Relaxed point defects in SbP2AsIn4 (I-4)

Each is one defect in a periodic cell, named by the atoms that it adds and removes. Nearby atoms may have rearranged, and its site needn't be the most stable one. Unless it was free, the lattice is the bulk crystal's, which may come from another functional.

One In vacancy (As6In23P12Sb6, charge +1), loosely relaxed in r2SCAN+rVV10:
47
Lattice="3.0482 -9.1446 -6.0713 3.0482 9.1446 -6.0713 9.1446 -3.0482 6.0713" pbc="T T T"
As 5.962 -2.89 -9.369
In 4.59 -4.663 -7.782
In 7.454 -1.418 -7.745
In 4.568 1.329 -7.713
Sb 9.092 -3.052 -6.18
P 6.05 -6.061 -6.074
P 12.189 -0.096 -6.115
P 6.028 -0.034 -6.124
Sb 9.123 2.983 -6.057
P 6.094 6.044 -6.053
In 13.611 -4.283 -5.028
Sb 4.539 -7.7 -4.772
In 7.501 -4.626 -4.514
In 4.676 -1.497 -4.531
In 10.695 -1.432 -4.537
In 7.372 1.433 -4.529
In 4.605 4.63 -4.519
P 12.179 -3.043 -3.199
P 6.028 -9.086 -3.113
As 3.063 -6.154 -3.102
As 9.157 -6.108 -3.063
P 6.09 -3.049 -3.055
As 9.052 0 -3.066
P 5.974 3.015 -3.057
P 12.138 3.007 -3.052
As 3.007 -0.008 -3.03
As 9.123 6.02 -2.993
In 1.716 -1.863 -1.727
In 7.704 -7.758 -1.603
In 4.561 -4.484 -1.605
In 10.642 -4.436 -1.646
In 7.67 -1.679 -1.564
In 10.524 1.615 -1.575
In 7.619 4.324 -1.597
In 4.474 1.613 -1.518
In 10.67 -11.048 -1.156
Sb 12.156 -0.041 -0.05
Sb 12.17 -6.111 -0.044
P 9.153 -3.087 -0.047
Sb 6.11 -0.019 0.025
P 9.1 2.991 0.013
In 10.498 -7.727 1.495
In 7.724 -4.505 1.531
In 4.453 -1.6 1.589
In 10.475 -1.603 1.56
In 7.791 1.472 1.689
P 9.078 -0.237 3.224

One In vacancy (As6In23P12Sb6, charge +3), relaxed in r2SCAN+rVV10:
47
Lattice="3.0482 -9.1446 -6.0713 3.0482 9.1446 -6.0713 9.1446 -3.0482 6.0713" pbc="T T T"
As 6.115 -3.096 -9.105
In 7.512 -1.361 -7.655
In 4.648 1.349 -7.679
In 4.608 -4.737 -7.598
Sb 9.047 -3.092 -6.123
P 6.057 -0.015 -6.079
P 12.125 -0.039 -6.115
P 6.067 6.049 -6.07
P 6.018 -6.18 -5.994
Sb 9.093 3.006 -6.037
Sb 4.457 -7.808 -4.774
In 10.713 -1.518 -4.571
In 7.434 -4.665 -4.464
In 4.684 -1.48 -4.519
In 7.424 1.414 -4.478
In 4.669 4.56 -4.53
In 13.366 -4.898 -4.307
P 6.008 -9.105 -3.127
As 3.085 -6.173 -3.124
As 9.157 -6.1 -3.072
P 12.182 -3.038 -3.098
As 9.131 -0.03 -3.077
P 12.168 3.007 -3.079
As 9.108 6.023 -3.078
P 6.071 -3.042 -3.047
As 3.018 0.029 -3.046
P 6.048 3.021 -3.029
In 10.364 -10.355 -1.839
In 1.783 -1.879 -1.8
In 7.63 -7.691 -1.623
In 4.555 -4.48 -1.596
In 10.594 -4.443 -1.598
In 7.685 -1.672 -1.606
In 10.605 1.588 -1.61
In 7.618 4.422 -1.569
In 4.486 1.639 -1.533
P 9.132 -3.067 -0.053
Sb 12.199 -0.043 -0.064
P 9.152 3.022 -0.082
Sb 12.169 -6.093 -0.021
Sb 6.104 -0.024 -0.034
In 10.528 -7.734 1.486
In 7.766 -4.526 1.498
In 4.419 -1.578 1.516
In 10.52 -1.625 1.491
In 7.739 1.568 1.528
P 9.179 -0.033 3.005

One In vacancy (As6In23P12Sb6, charge -3), loosely relaxed in r2SCAN+rVV10:
47
Lattice="3.0482 -9.1446 -6.0713 3.0482 9.1446 -6.0713 9.1446 -3.0482 6.0713" pbc="T T T"
As 6.08 -3.029 -9.119
In 7.64 -1.354 -7.717
In 4.704 1.466 -7.748
In 4.713 -4.753 -7.614
Sb 9.086 -3.087 -6.059
P 6.099 -0.003 -6.12
Sb 3.065 3.028 -6.085
P 5.891 -6.307 -6.006
Sb 3.43 -8.773 -5.65
In 7.35 -4.772 -4.599
In 13.72 -4.505 -4.636
In 4.689 -1.461 -4.549
In 10.803 -1.48 -4.535
In 7.483 1.467 -4.545
In 4.704 4.666 -4.506
As 3.181 -6.257 -3.296
P 5.973 -9.055 -3.216
As 9.103 -6.114 -3.059
P 6.07 -3.082 -3.075
P 12.205 -3.059 -3.064
As 3.049 -0.025 -3.02
As 9.137 -0.006 -3.05
P 6.101 3.049 -3.041
In 7.621 -7.878 -1.652
In 4.378 -4.513 -1.681
In 10.605 -4.456 -1.608
In 7.649 -1.681 -1.588
In 10.603 1.663 -1.561
In 7.692 4.454 -1.563
In 4.447 1.721 -1.535
In 10.756 -10.631 -1.382
In 1.488 -1.515 -1.375
Sb 6.094 -6.097 -0.072
P 9.148 -9.133 0.002
Sb 12.169 -6.127 -0.026
P 3.075 -3.051 -0.007
P 9.14 -3.062 -0.016
Sb 6.085 -0.003 -0.012
P 9.172 3.073 0.017
In 7.729 -4.532 1.56
In 10.539 -1.604 1.582
In 7.76 1.581 1.577
In 10.549 -7.708 1.668
In 4.422 -1.573 1.651
P 9.152 -6.036 3.096
As 6.163 -3.031 3.092
P 9.146 -0.013 3.052

One In vacancy (As6In23P12Sb6, charge +2, atomic moments summing to 0.4 μB), loosely relaxed in r2SCAN+rVV10:
47
Lattice="3.0482 -9.1446 -6.0713 3.0482 9.1446 -6.0713 9.1446 -3.0482 6.0713" pbc="T T T"
As 6.107 -3.054 -9.154
In 4.594 -4.718 -7.663
In 7.521 -1.369 -7.662
In 4.64 1.354 -7.683
Sb 9.064 -3.097 -6.127
P 12.177 -0.072 -6.132
P 6.048 -0.025 -6.083
Sb 9.092 3.007 -6.082
P 6.041 6.089 -6.088
P 6.014 -6.157 -6.033
Sb 4.467 -7.785 -4.773
In 10.73 -1.491 -4.577
In 13.436 -4.801 -4.461
In 7.432 -4.67 -4.479
In 4.662 -1.485 -4.513
In 7.428 1.423 -4.504
In 4.679 4.583 -4.542
P 6.028 -9.105 -3.123
As 3.07 -6.155 -3.121
As 9.151 -6.102 -3.07
P 6.07 -3.043 -3.053
P 12.198 -3.034 -3.128
As 9.117 -0.033 -3.084
P 12.155 3.024 -3.072
As 9.134 6.04 -3.055
As 2.995 0.01 -3.039
P 6.039 3.017 -3.044
In 1.586 -1.714 -1.654
In 10.616 -10.642 -1.577
In 7.671 -7.736 -1.619
In 4.515 -4.447 -1.607
In 10.619 -4.447 -1.618
In 7.683 -1.676 -1.595
In 4.473 1.627 -1.556
In 10.585 1.601 -1.625
In 7.632 4.414 -1.602
P 9.144 -3.077 -0.057
Sb 12.188 -0.034 -0.066
P 9.113 2.992 -0.078
Sb 12.167 -6.107 -0.025
Sb 6.094 -0.024 -0.024
In 10.502 -7.724 1.505
In 7.742 -4.53 1.5
In 4.428 -1.601 1.542
In 10.515 -1.613 1.508
In 7.736 1.541 1.573
P 9.144 -0.073 3.038

One Sb vacancy (As6In24P12Sb5, charge +1), relaxed in r2SCAN+rVV10:
47
Lattice="3.0482 -9.1446 -6.0713 3.0482 9.1446 -6.0713 9.1446 -3.0482 6.0713" pbc="T T T"
As 6.108 -2.967 -9.184
P 9.093 -0.038 -9.147
As 6.034 3.013 -9.132
In 4.621 -4.657 -7.713
In 7.538 -1.401 -7.604
In 4.609 1.369 -7.614
P 6.037 -6.116 -6.138
Sb 9.121 -3.089 -6.067
P 12.229 -0.052 -6.082
Sb 3.047 3.058 -6.071
P 6.058 -0.016 -6.044
P 6.081 6.14 -6.04
In 13.715 -4.493 -4.68
In 4.629 -7.586 -4.578
In 7.436 -4.684 -4.506
In 4.667 -1.483 -4.468
In 10.772 -1.448 -4.515
In 7.477 1.456 -4.515
In 4.714 4.642 -4.495
As 9.152 -6.107 -3.06
P 12.249 -3.024 -3.125
P 6.086 -3.06 -3.033
As 3.003 0.01 -2.987
As 9.135 0.003 -3.045
P 6.098 3.049 -3.041
In 7.699 -7.787 -1.625
In 4.48 -4.445 -1.599
In 10.649 -4.439 -1.635
In 7.695 -1.668 -1.57
In 4.524 1.657 -1.575
In 10.602 1.658 -1.585
In 7.695 4.428 -1.575
In 1.501 -1.546 -1.442
In 10.786 -10.744 -1.346
Sb 6.102 -6.112 -0.021
Sb 12.185 -6.093 -0.016
P 9.188 -3.058 -0.046
Sb 6.135 0.018 0.002
P 9.194 3.072 -0.001
In 7.776 -4.502 1.538
In 10.509 -7.659 1.564
In 4.506 -1.584 1.599
In 10.538 -1.59 1.559
In 7.804 1.573 1.614
P 9.15 -6.038 3.085
As 6.176 -3.06 3.097
P 9.148 -0.091 3.107

One Sb vacancy (As6In24P12Sb5, charge +3), relaxed in r2SCAN+rVV10:
47
Lattice="3.0482 -9.1446 -6.0713 3.0482 9.1446 -6.0713 9.1446 -3.0482 6.0713" pbc="T T T"
As 6.15 -3.038 -9.1
P 9.159 -0.035 -9.09
As 6.045 3.043 -9.083
In 4.623 -4.673 -7.617
In 7.541 -1.357 -7.589
In 4.637 1.359 -7.59
P 6.084 -6.114 -6.109
Sb 9.116 -3.062 -6.08
Sb 3.053 3.036 -6.068
Sb 9.142 3.034 -6.05
P 6.092 0.006 -6.036
P 12.192 -0.038 -6.049
P 6.088 6.1 -6.028
In 7.472 -4.637 -4.499
In 4.706 -1.466 -4.494
In 10.749 -1.482 -4.513
In 7.489 1.453 -4.476
In 4.701 4.593 -4.503
In 4.922 -7.329 -4.257
In 13.379 -4.865 -4.282
As 9.151 -6.101 -3.062
P 12.206 -3.017 -3.053
P 12.18 3.04 -3.052
As 9.158 6.039 -3.054
P 6.078 -3.058 -3.038
As 9.154 -0.004 -3.042
As 3.038 0.051 -3.036
P 6.102 3.049 -3.031
In 10.386 -10.326 -1.82
In 1.823 -1.87 -1.798
In 7.703 -7.725 -1.554
In 10.594 -4.44 -1.592
In 7.695 -1.675 -1.605
In 10.631 1.611 -1.575
In 4.548 1.654 -1.554
In 7.651 4.446 -1.553
In 4.53 -4.446 -1.548
P 9.176 3.053 -0.057
Sb 12.19 -6.066 -0.011
P 9.153 -3.047 -0.042
Sb 6.132 -0.012 -0.032
In 10.555 -7.678 1.521
In 7.796 -4.502 1.513
In 4.481 -1.564 1.545
In 10.514 -1.602 1.523
In 7.752 1.596 1.534
P 9.181 0.006 3.019

One Sb vacancy (As6In24P12Sb5, charge -1), relaxed in r2SCAN+rVV10:
47
Lattice="3.0482 -9.1446 -6.0713 3.0482 9.1446 -6.0713 9.1446 -3.0482 6.0713" pbc="T T T"
As 5.98 -2.829 -9.362
In 4.628 -4.621 -7.79
In 7.517 -1.412 -7.714
In 4.632 1.389 -7.699
P 6.067 -6.049 -6.18
Sb 9.13 -3.048 -6.109
P 6.08 -0.01 -6.097
P 12.223 0.034 -5.969
In 4.714 -8.005 -5.052
In 13.57 -4.167 -5.003
In 7.478 -4.677 -4.542
In 4.702 -1.477 -4.51
In 10.722 -1.394 -4.47
In 7.469 1.468 -4.541
In 4.657 4.706 -4.522
As 3.133 -6.31 -3.248
P 6.09 -9.176 -3.098
P 6.105 -3.073 -3.051
P 12.163 -3.02 -3.1
P 6.078 3.085 -3.093
As 9.156 -6.12 -3.045
As 3.076 0.022 -3.018
As 9.094 0.055 -2.99
As 9.214 6.035 -2.941
In 4.49 -4.56 -1.682
In 7.704 -7.805 -1.593
In 10.614 -4.43 -1.592
In 4.537 1.712 -1.602
In 10.629 1.721 -1.55
In 7.677 4.362 -1.558
In 7.653 -1.659 -1.529
In 10.623 -10.956 -1.052
In 1.649 -1.219 -1.12
Sb 6.147 -6.101 0.012
Sb 12.184 -6.099 -0.015
P 3.088 -3.076 -0.022
P 9.155 -3.051 0.004
Sb 6.07 0.009 0.033
Sb 12.191 -0.009 -0.009
P 9.133 3.011 0.062
In 7.833 -4.536 1.635
In 4.494 -1.681 1.634
In 10.525 -1.584 1.612
In 10.569 -7.626 1.709
In 7.793 1.465 1.689
P 9.284 -5.908 3.28
P 9.083 -0.212 3.258

One Sb vacancy (As6In24P12Sb5, charge -3), relaxed in r2SCAN+rVV10:
47
Lattice="3.0482 -9.1446 -6.0713 3.0482 9.1446 -6.0713 9.1446 -3.0482 6.0713" pbc="T T T"
As 6.018 -2.896 -9.246
In 4.674 -4.679 -7.721
In 7.59 -1.446 -7.671
In 4.642 1.43 -7.668
P 5.971 -6.198 -6.083
P 12.365 -0.169 -6.055
P 6.118 -0.01 -6.104
Sb 3.057 3.085 -6.075
Sb 9.117 -3.104 -6.017
In 4.43 -8.172 -4.858
In 13.808 -4.007 -4.824
In 7.411 -4.77 -4.506
In 4.719 -1.474 -4.539
In 10.792 -1.43 -4.475
In 7.483 1.488 -4.537
In 4.696 4.759 -4.529
As 3.13 -6.23 -3.172
As 3.108 0.015 -3.062
P 6.09 3.109 -3.075
P 6.129 -9.172 -3.036
As 9.168 -6.143 -3.016
P 6.092 -3.076 -3.04
P 12.15 -3.023 -3
As 9.13 0.058 -3.013
As 9.152 6.053 -3.031
In 4.378 -4.437 -1.626
In 7.661 -1.643 -1.553
In 4.501 1.719 -1.597
In 10.621 1.755 -1.551
In 7.801 -7.908 -1.548
In 10.595 -4.431 -1.536
In 7.712 4.402 -1.534
In 10.929 -11.204 -1.256
In 1.293 -1.019 -1.338
Sb 6.113 -6.125 -0.095
P 2.922 -2.888 -0.103
Sb 12.178 -6.137 0.007
P 9.118 -3.04 0.027
Sb 6.11 0.057 0.024
P 9.255 3.153 0.094
In 7.722 -4.575 1.57
In 4.435 -1.63 1.568
In 10.557 -1.563 1.594
In 7.878 1.569 1.63
In 10.515 -7.714 1.664
P 9.209 -5.983 3.12
P 9.112 -0.14 3.177

One Sb vacancy (As6In24P12Sb5, charge -2, atomic moments summing to 0.5 μB), relaxed in r2SCAN+rVV10:
47
Lattice="3.0482 -9.1446 -6.0713 3.0482 9.1446 -6.0713 9.1446 -3.0482 6.0713" pbc="T T T"
As 6.007 -2.85 -9.359
In 4.66 -4.616 -7.789
In 7.535 -1.379 -7.743
In 4.624 1.391 -7.712
P 6.096 -6.031 -6.186
Sb 9.143 -3.03 -6.133
P 6.071 -0.017 -6.102
P 12.208 0.047 -6.008
In 4.505 -7.871 -5.139
In 13.676 -4.248 -5.077
In 7.491 -4.655 -4.556
In 7.48 1.457 -4.556
In 4.677 -1.459 -4.488
In 10.767 -1.414 -4.493
In 4.683 4.68 -4.518
P 6.023 -9.104 -3.181
As 3.114 -6.243 -3.203
P 12.218 -3.063 -3.152
As 9.162 -6.11 -3.054
P 6.105 -3.069 -3.05
P 6.093 3.053 -3.083
As 9.102 0.015 -3.014
As 3.02 -0.044 -2.938
As 9.279 6.103 -2.863
In 7.665 -7.8 -1.633
In 4.472 -4.517 -1.645
In 10.646 -4.427 -1.603
In 4.523 1.68 -1.601
In 10.61 1.686 -1.566
In 7.702 4.381 -1.579
In 7.664 -1.673 -1.525
In 1.462 -1.305 -1.028
In 10.8 -10.912 -0.906
Sb 6.146 -6.087 0.007
Sb 12.193 -6.11 -0.012
P 3.106 -3.068 0.024
P 9.171 -3.064 0.009
Sb 6.072 -0.011 0.039
Sb 12.185 -0.025 0
P 9.12 2.987 0.04
In 10.544 -1.608 1.643
In 10.53 -7.633 1.69
In 7.807 -4.52 1.653
In 4.494 -1.666 1.684
In 7.797 1.463 1.676
P 9.247 -5.957 3.245
P 9.106 -0.184 3.244

One Sb vacancy (As6In24P12Sb5, charge -4, atomic moments summing to 0.5 μB), relaxed in r2SCAN+rVV10:
47
Lattice="3.0482 -9.1446 -6.0713 3.0482 9.1446 -6.0713 9.1446 -3.0482 6.0713" pbc="T T T"
As 6.039 -2.942 -9.236
In 4.701 -4.692 -7.711
In 7.591 -1.433 -7.696
In 4.637 1.423 -7.703
P 6.001 -6.195 -6.078
P 6.107 -0.012 -6.113
Sb 3.052 3.054 -6.077
Sb 9.131 -3.087 -6.042
In 4.326 -8.106 -4.944
In 13.946 -4.071 -4.916
In 7.426 -4.744 -4.524
In 4.687 -1.445 -4.519
In 10.817 -1.44 -4.481
In 7.491 1.469 -4.548
In 4.71 4.709 -4.515
As 3.119 -6.199 -3.177
P 6.074 -9.129 -3.09
P 12.203 -3.066 -3.067
P 6.107 3.07 -3.062
As 9.164 -6.128 -3.027
P 6.085 -3.071 -3.046
As 3.04 -0.037 -2.991
As 9.128 0.023 -3.017
In 7.748 -7.887 -1.578
In 4.384 -4.443 -1.615
In 10.623 -4.417 -1.563
In 4.492 1.684 -1.597
In 10.604 1.731 -1.555
In 7.733 4.419 -1.559
In 7.655 -1.659 -1.541
In 11.021 -11.044 -1.162
In 1.2 -1.128 -1.189
Sb 6.115 -6.104 -0.076
P 2.964 -2.946 -0.057
P 9.261 -9.245 0.01
Sb 12.185 -6.138 0
P 9.128 -3.053 0.028
Sb 6.096 0.034 0.037
P 9.243 3.147 0.068
In 7.713 -4.545 1.605
In 4.433 -1.648 1.613
In 10.554 -1.578 1.618
In 7.869 1.591 1.594
In 10.488 -7.692 1.659
P 9.189 -5.997 3.128
As 6.159 -3.022 3.108
P 9.119 -0.081 3.138

One As vacancy (As5In24P12Sb6, charge +1), relaxed in r2SCAN+rVV10:
47
Lattice="3.0482 -9.1446 -6.0713 3.0482 9.1446 -6.0713 9.1446 -3.0482 6.0713" pbc="T T T"
As 6.052 -3.068 -9.098
P 9.201 -0.034 -9.007
In 4.641 1.741 -8.014
In 4.575 -4.693 -7.602
In 7.46 -1.37 -7.637
P 5.979 0.192 -6.29
P 6.114 -6.085 -6.071
Sb 15.182 -3.081 -6.063
Sb 9.064 -3.036 -6.096
Sb 9.122 3.02 -6.082
P 12.237 -0.018 -5.981
P 6.04 6.144 -6.036
Sb 2.959 -3.251 -5.86
In 4.996 -7.873 -4.734
In 4.633 -1.35 -4.683
In 7.507 -4.658 -4.463
In 13.516 -4.664 -4.457
In 10.769 -1.528 -4.525
In 7.399 1.43 -4.549
In 4.639 4.604 -4.515
P 6.121 -2.916 -3.159
As 3.033 0.019 -3.063
As 9.149 0.044 -3.098
P 6.076 3.055 -3.064
As 9.179 -6.091 -3.008
P 12.169 -3.065 -2.991
P 12.226 2.963 -3.04
As 9.191 6.056 -3.012
In 10.598 -10.496 -1.56
In 1.565 -1.651 -1.618
In 7.742 -1.603 -1.602
In 4.515 1.655 -1.599
In 7.632 4.464 -1.577
In 7.781 -7.735 -1.508
In 10.555 1.712 -1.545
In 10.647 -4.508 -1.446
In 4.811 -4.056 -1.342
Sb 12.155 0.003 -0.06
P 9.129 -3.055 -0.008
Sb 6.088 -0.011 -0.015
P 9.081 3.081 -0.002
In 10.518 -1.58 1.549
In 7.796 -4.556 1.562
In 4.492 -1.614 1.608
In 7.736 1.582 1.554
In 10.657 -8.12 1.993
P 9.135 0.009 3.021

One As vacancy (As5In24P12Sb6, charge +3), relaxed in r2SCAN+rVV10:
47
Lattice="3.0482 -9.1446 -6.0713 3.0482 9.1446 -6.0713 9.1446 -3.0482 6.0713" pbc="T T T"
As 6.102 -3.106 -9.108
P 9.126 -0.053 -9.046
In 4.639 -4.775 -7.675
In 7.505 -1.462 -7.627
In 4.278 1.048 -7.356
P 6.145 -6.075 -6.08
Sb 3.133 -3.083 -6.055
Sb 9.136 -3.054 -6.063
Sb 15.147 -3.046 -6.056
P 6.105 -0.033 -6.054
P 12.145 -0.035 -6.084
Sb 9.146 2.998 -6.066
In 5.026 -7.888 -4.811
In 7.538 -4.666 -4.474
In 13.589 -4.73 -4.476
In 10.756 -1.467 -4.488
In 7.44 1.475 -4.483
In 4.758 4.627 -4.48
In 4.697 -1.437 -4.433
As 9.168 -6.151 -3.052
P 12.128 -3.136 -3.088
P 6.181 -3 -3.068
As 9.143 0.028 -3.069
As 3.056 0.057 -3.039
P 6.131 3.077 -3.019
P 12.132 3.134 -3.002
As 9.143 6.119 -2.999
In 10.625 -10.475 -1.605
In 7.686 -7.757 -1.617
In 10.573 -4.517 -1.55
In 1.591 -1.575 -1.595
In 7.756 -1.608 -1.557
In 4.563 1.674 -1.583
In 10.548 1.676 -1.602
In 7.702 4.462 -1.536
In 4.845 -4.07 -1.258
P 9.167 -3.058 -0.019
P 3 -2.981 0.016
Sb 6.093 -0.018 -0.006
Sb 12.206 0.087 -0.034
P 9.142 3.041 -0.009
In 10.183 -7.346 1.274
In 10.547 -1.583 1.528
In 7.763 1.569 1.526
In 7.711 -4.424 1.559
In 4.464 -1.589 1.608
P 9.157 -0.006 2.988

One As vacancy (As5In24P12Sb6, charge -1), relaxed in r2SCAN+rVV10:
47
Lattice="3.0482 -9.1446 -6.0713 3.0482 9.1446 -6.0713 9.1446 -3.0482 6.0713" pbc="T T T"
As 6.081 -3.055 -9.143
In 4.519 1.725 -8.047
In 7.494 -1.319 -7.707
In 4.63 -4.671 -7.586
P 5.975 0.199 -6.318
Sb 9.112 -3.004 -6.175
P 6.113 -6.077 -6.052
P 12.246 -0.045 -5.988
Sb 3.212 -8.961 -5.828
Sb 2.946 -3.27 -5.831
In 4.674 -1.372 -4.678
In 7.437 1.449 -4.59
In 4.703 4.625 -4.572
In 7.54 -4.584 -4.549
In 13.594 -4.586 -4.536
In 10.773 -1.537 -4.524
In 4.755 -7.106 -4.077
P 6.144 -2.93 -3.16
P 6.114 -9.143 -3.075
As 9.145 0.023 -3.092
P 6.074 3.035 -3.066
As 9.097 -6.11 -2.993
P 12.118 -3.141 -3.002
As 3.046 -0.004 -3.04
P 12.237 3.049 -2.927
In 4.63 -4.715 -2.012
In 7.718 -1.644 -1.594
In 4.493 1.654 -1.562
In 7.668 4.444 -1.614
In 10.666 -10.575 -1.488
In 7.694 -7.838 -1.491
In 1.621 -1.62 -1.451
In 10.554 1.692 -1.529
In 10.606 -4.572 -1.447
P 3.144 -3.24 -0.181
Sb 6.107 -6.085 -0.014
P 9.15 -3.063 0.008
Sb 6.115 0 -0.009
Sb 12.135 -0.016 -0.01
P 9.094 3.089 0.016
In 4.445 -1.683 1.463
In 7.799 -4.551 1.585
In 10.511 -1.591 1.602
In 7.728 1.607 1.611
In 10.539 -8.112 2.053
As 6.143 -3.053 3.05
P 9.139 0.017 3.063

One As vacancy (As5In24P12Sb6, charge -3), relaxed in r2SCAN+rVV10:
47
Lattice="3.0482 -9.1446 -6.0713 3.0482 9.1446 -6.0713 9.1446 -3.0482 6.0713" pbc="T T T"
As 6.071 -3.082 -9.114
P 9.214 -0.047 -9.051
In 4.892 1.627 -8.274
In 4.626 -4.712 -7.558
In 7.545 -1.39 -7.645
P 6.021 0.135 -6.268
Sb 3.157 2.928 -6.24
Sb 9.14 -3.076 -6.093
P 5.993 -6.182 -5.954
Sb 3.19 -9.003 -5.867
In 4.728 -1.406 -4.658
In 13.584 -4.622 -4.554
In 7.475 1.482 -4.617
In 4.669 4.619 -4.589
In 7.468 -4.662 -4.521
In 10.843 -1.49 -4.536
In 4.55 -7.28 -3.865
P 6.123 -2.976 -3.125
As 3.059 -0.02 -3.056
As 9.166 0.039 -3.109
P 6.06 3.025 -3.061
As 9.095 -6.138 -2.983
P 12.165 -3.113 -3.032
P 12.158 3.135 -2.98
In 4.227 -4.587 -2.182
In 7.707 -1.631 -1.631
In 7.676 4.418 -1.61
In 10.654 -10.53 -1.453
In 10.617 -4.51 -1.522
In 1.561 -1.608 -1.471
In 4.447 1.67 -1.531
In 10.631 1.655 -1.542
In 7.689 -7.812 -1.396
Sb 5.962 -5.958 -0.157
P 3.099 -3.149 -0.098
P 9.141 -3.04 -0.022
Sb 6.09 -0.019 -0.008
P 9.113 3.022 0.001
Sb 12.098 -6.225 0.144
P 9.303 -9.068 0.187
In 7.701 -4.516 1.526
In 4.407 -1.655 1.546
In 10.585 -1.576 1.522
In 7.721 1.576 1.609
In 10.759 -7.873 2.216
P 9.166 -0.014 3.034
As 6.13 -3.022 3.081

One As vacancy (As5In24P12Sb6, charge +2, atomic moments summing to 0.4 μB), relaxed in r2SCAN+rVV10:
47
Lattice="3.0482 -9.1446 -6.0713 3.0482 9.1446 -6.0713 9.1446 -3.0482 6.0713" pbc="T T T"
As 6.083 -3.081 -9.104
P 9.165 -0.033 -9.029
In 4.609 -4.723 -7.64
In 7.489 -1.41 -7.634
In 4.45 1.362 -7.649
P 6.121 -6.077 -6.074
Sb 15.16 -3.053 -6.068
Sb 9.094 -3.05 -6.085
P 6.049 0.061 -6.145
Sb 9.125 3.012 -6.077
Sb 3.038 -3.163 -5.969
P 12.188 -0.034 -6.047
P 6.048 6.162 -6.047
In 4.986 -7.86 -4.756
In 4.658 -1.406 -4.555
In 7.513 -4.659 -4.47
In 13.563 -4.701 -4.48
In 10.765 -1.503 -4.524
In 7.431 1.447 -4.501
In 4.722 4.629 -4.485
P 12.132 -3.122 -3.058
P 6.144 -2.96 -3.111
As 9.158 0.026 -3.081
As 9.168 -6.119 -3.036
As 3.049 0.036 -3.047
P 6.109 3.063 -3.035
P 12.176 3.062 -3.019
In 10.604 -10.488 -1.601
In 7.734 -7.734 -1.557
In 1.574 -1.605 -1.599
In 7.741 -1.605 -1.582
In 4.533 1.671 -1.583
In 10.543 1.711 -1.585
In 7.673 4.471 -1.561
In 10.601 -4.521 -1.497
In 4.804 -4.083 -1.317
P 9.151 -3.052 -0.023
Sb 6.091 -0.008 -0.013
Sb 12.17 0.087 -0.027
P 9.106 3.063 -0.007
In 7.763 -4.498 1.542
In 10.541 -1.593 1.536
In 7.752 1.576 1.542
In 4.477 -1.591 1.605
In 10.481 -7.783 1.69
As 6.122 -3.062 3.046
P 9.156 0.002 2.999

One As vacancy (As5In24P12Sb6, charge -2, atomic moments summing to 0.5 μB), relaxed in r2SCAN+rVV10:
47
Lattice="3.0482 -9.1446 -6.0713 3.0482 9.1446 -6.0713 9.1446 -3.0482 6.0713" pbc="T T T"
As 6.069 -3.063 -9.123
In 4.662 1.668 -8.128
In 7.52 -1.35 -7.682
In 4.632 -4.696 -7.568
P 6.005 0.177 -6.3
Sb 9.127 -3.033 -6.131
P 6.074 -6.136 -6.017
Sb 3.187 -8.995 -5.856
Sb 2.956 -3.228 -5.874
P 12.319 0.035 -5.909
In 4.71 -1.388 -4.673
In 7.471 1.488 -4.617
In 4.682 4.635 -4.572
In 7.506 -4.622 -4.535
In 13.58 -4.602 -4.537
In 10.809 -1.5 -4.53
In 4.664 -7.22 -4.023
P 6.133 -2.954 -3.147
As 9.154 0.039 -3.103
P 6.074 3.04 -3.069
P 6.155 -9.167 -3.014
As 9.101 -6.133 -2.996
P 12.121 -3.135 -3.014
As 3.058 -0.021 -3.045
P 12.21 3.075 -2.955
In 4.344 -4.635 -2.15
In 7.714 -1.644 -1.619
In 4.49 1.658 -1.561
In 7.673 4.441 -1.612
In 10.652 -10.543 -1.463
In 10.601 -4.554 -1.481
In 1.59 -1.617 -1.458
In 10.59 1.676 -1.532
In 7.702 -7.814 -1.429
Sb 6.011 -5.991 -0.133
P 3.118 -3.179 -0.12
Sb 12.2 -0.066 -0.067
P 9.145 -3.058 -0.005
Sb 6.107 -0.017 -0.011
P 9.101 3.06 0.009
In 7.745 -4.554 1.543
In 4.428 -1.664 1.516
In 10.541 -1.598 1.577
In 7.731 1.584 1.603
In 10.714 -8.02 2.184
As 6.149 -3.04 3.065
P 9.154 -0.002 3.055

One As vacancy (As5In24P12Sb6, charge -4, atomic moments summing to 0.5 μB), relaxed in r2SCAN+rVV10:
47
Lattice="3.0482 -9.1446 -6.0713 3.0482 9.1446 -6.0713 9.1446 -3.0482 6.0713" pbc="T T T"
As 6.061 -3.071 -9.114
P 9.154 -0.015 -9.079
In 4.991 1.645 -8.211
In 4.622 -4.699 -7.558
In 7.542 -1.386 -7.637
P 6.024 0.074 -6.187
Sb 3.164 2.931 -6.233
Sb 9.144 -3.072 -6.082
P 6.027 -6.184 -6.014
Sb 3.167 -8.983 -5.886
In 4.749 -1.466 -4.593
In 7.509 1.458 -4.621
In 4.67 4.635 -4.588
In 7.456 -4.67 -4.524
In 13.578 -4.592 -4.543
In 10.858 -1.478 -4.532
In 4.511 -7.212 -3.924
P 6.101 -3.054 -3.06
As 9.176 0.03 -3.083
P 6.103 3.034 -3.093
As 9.101 -6.133 -2.992
P 12.192 -3.066 -3.009
As 3.065 -0.026 -3.05
In 4.146 -4.674 -2.139
In 7.699 -1.656 -1.625
In 4.483 1.694 -1.58
In 7.684 4.43 -1.611
In 10.625 -10.525 -1.475
In 10.637 -4.496 -1.537
In 1.56 -1.606 -1.455
In 10.652 1.665 -1.543
In 7.651 -7.81 -1.435
Sb 5.966 -5.957 -0.152
P 3.106 -3.13 -0.075
P 9.145 -3.05 -0.015
Sb 6.081 -0.022 -0.017
P 9.123 3.033 0.001
P 9.262 -9.058 0.128
Sb 12.091 -6.214 0.148
In 7.707 -4.532 1.536
In 10.592 -1.575 1.522
In 4.371 -1.626 1.568
In 7.719 1.574 1.594
In 10.751 -7.935 2.169
P 9.163 -0.01 3.032
P 9.132 -6.012 3.084
As 6.12 -3.013 3.057
